Relaxed structures: Fm-3m Cs2TeCl6(111) on P42/nmc HfO2(101)

1 cell of Cs2TeCl6(111) on 2 of HfO2(101), with [1-10] along [010]; the film is strained by −1.5% and −2.9% in the plane and +1.4% along its normal. The learned potential PET-MAD placed the film on the substrate, for up to three pairs of terminations. DFT then relaxed up to 6 Å on each side of the interface, with the rest of the substrate held and the rest of the film rigid, and the same atoms of each slab alone.

The interface (24 Cl, 8 Cs, 28 Hf, 56 O and 4 Te atoms), relaxed in r2SCAN+rVV10:
120
Lattice="-7.1284 0 0 -3.5642 -6.265 0 0 0 56" pbc="T T F"
O -5.362 -0.582 6.511
O -1.798 -0.582 6.511
O -7.128 -4.027 6.715
O -3.564 -4.027 6.715
Hf -8.917 -4.963 7.346
Hf -5.352 -4.963 7.346
Hf -7.116 -1.741 7.442
Hf -3.552 -1.741 7.442
O -5.343 -2.621 8.027
O -1.778 -2.621 8.027
O -7.134 -6.151 8.271
O -3.57 -6.151 8.271
O -8.915 -4.756 9.413
O -5.35 -4.756 9.413
O -7.126 -2.003 9.676
O -3.562 -2.003 9.676
Hf -7.127 -5.988 10.316
Hf -3.563 -5.988 10.316
Hf -5.347 -2.885 10.271
Hf -1.783 -2.885 10.271
O -5.346 -0.586 10.899
O -1.782 -0.586 10.899
O -7.128 -4.116 11.166
O -3.564 -4.116 11.166
O -5.346 -2.7 12.356
O -1.782 -2.7 12.356
O -7.129 -6.243 12.64
O -3.564 -6.243 12.64
Hf -7.128 -3.965 13.231
Hf -3.564 -3.965 13.231
Hf -5.346 -0.832 13.231
Hf -1.782 -0.832 13.231
O -8.911 -4.819 13.821
O -5.346 -4.819 13.821
O -7.128 -2.097 14.105
O -3.564 -2.097 14.105
O -5.346 -0.672 15.287
O -1.782 -0.672 15.287
O -7.128 -4.215 15.571
O -3.564 -4.215 15.571
Hf -8.911 -5.069 16.162
Hf -5.346 -5.069 16.162
Hf -7.129 -1.937 16.162
Hf -3.564 -1.937 16.162
O -5.346 -2.791 16.753
O -1.782 -2.791 16.753
O -7.128 -0.069 17.037
O -3.564 -0.069 17.037
O -8.911 -4.909 18.218
O -5.346 -4.909 18.218
O -7.128 -2.188 18.502
O -3.564 -2.188 18.502
Hf -7.128 -6.174 19.093
Hf -3.564 -6.174 19.093
Hf -5.346 -3.042 19.093
Hf -1.782 -3.042 19.093
O -5.346 -0.763 19.684
O -1.782 -0.763 19.684
O -7.128 -4.306 19.968
O -3.564 -4.306 19.968
O -5.363 -2.899 21.148
O -1.703 -2.879 21.159
O -7.128 -0.17 21.447
O -3.595 -0.119 21.432
Hf -3.626 -4.157 22.038
Hf -5.354 -1.036 22.049
Hf -1.825 -1 21.967
Hf -7.148 -4.137 22.058
O -5.37 -5.036 22.635
O -8.959 -4.947 22.701
O -3.566 -2.263 22.813
O -6.984 -2.292 22.989
O -1.771 -0.926 23.988
O -5.16 -0.779 24.088
O -3.65 -4.306 24.332
O -7.132 -4.464 24.412
Hf -9.053 -5.162 24.915
Hf -3.577 -2.072 24.878
Hf -5.4 -5.432 24.972
Hf -7.097 -2.123 25.02
O -1.783 -3.023 25.587
O -5.328 -2.879 25.686
O -7.105 -0.174 25.708
O -3.234 -0.358 25.945
Cl -8.784 -5.093 28.017
Cl -5.251 -5.028 28.25
Cl -7.061 -2.026 28.368
Cs -3.446 -1.937 28.435
Te -10.552 -6.103 29.627
Cl -3.372 -4.043 31.181
Cl -5.194 -0.819 31.192
Cl -1.586 -0.797 31.212
Cs -6.957 -3.982 31.285
Cs -10.495 -6.053 34.234
Cl -6.905 -6.029 34.282
Cl -8.728 -2.942 34.277
Cl -5.162 -2.897 34.281
Te -6.933 -3.959 35.769
Cl -8.703 -5.018 37.261
Cl -5.134 -4.977 37.256
Cl -6.953 -1.887 37.255
Cs -3.369 -1.866 37.303
Cs -6.93 -3.964 40.311
Cl -3.341 -3.941 40.359
Cl -5.164 -0.854 40.354
Cl -1.598 -0.809 40.358
Te -3.368 -1.87 41.846
Cl -6.953 -6.064 43.331
Cl -8.698 -2.889 43.333
Cl -5.138 -2.93 43.338
Cs -10.497 -6.043 43.38
Cs -3.363 -1.866 46.355
Cl -8.719 -4.989 46.453
Cl -5.156 -5.004 46.454
Cl -6.925 -1.829 46.459
Te -10.494 -6.028 47.971
Cs -6.929 -3.93 49.399
Cl -3.371 -3.93 49.42
Cl -5.121 -0.805 49.421
Cl -1.602 -0.816 49.427

The strained slab of Fm-3m Cs2TeCl6(111) alone (24 Cl, 8 Cs and 4 Te atoms), relaxed in r2SCAN+rVV10:
36
Lattice="-7.1284 0 0 -3.5642 -6.265 0 0 0 34.56" pbc="T T F"
Cl -8.632 -5.007 6.706
Cl -5.104 -4.996 6.675
Cl -6.882 -1.87 6.703
Cs -3.319 -1.866 6.728
Te -10.447 -6.041 8.143
Cl -3.326 -3.964 9.641
Cl -1.555 -0.802 9.646
Cl -5.111 -0.806 9.672
Cs -6.886 -3.931 9.758
Cs -10.455 -6.05 12.718
Cl -6.865 -6.027 12.767
Cl -8.688 -2.939 12.761
Cl -5.122 -2.894 12.765
Te -6.893 -3.956 14.253
Cl -8.663 -5.015 15.745
Cl -5.094 -4.974 15.74
Cl -6.913 -1.884 15.739
Cs -3.329 -1.863 15.787
Cs -6.89 -3.961 18.795
Cl -3.3 -3.938 18.843
Cl -5.124 -0.851 18.838
Cl -1.558 -0.806 18.841
Te -3.328 -1.867 20.33
Cl -6.913 -6.061 21.815
Cl -8.658 -2.886 21.817
Cl -5.098 -2.927 21.822
Cs -10.457 -6.04 21.864
Cs -3.323 -1.863 24.839
Cl -8.679 -4.986 24.937
Cl -5.116 -5.001 24.938
Cl -6.885 -1.827 24.943
Te -10.454 -6.025 26.455
Cs -6.889 -3.927 27.883
Cl -3.331 -3.927 27.904
Cl -5.081 -0.803 27.905
Cl -1.562 -0.813 27.911
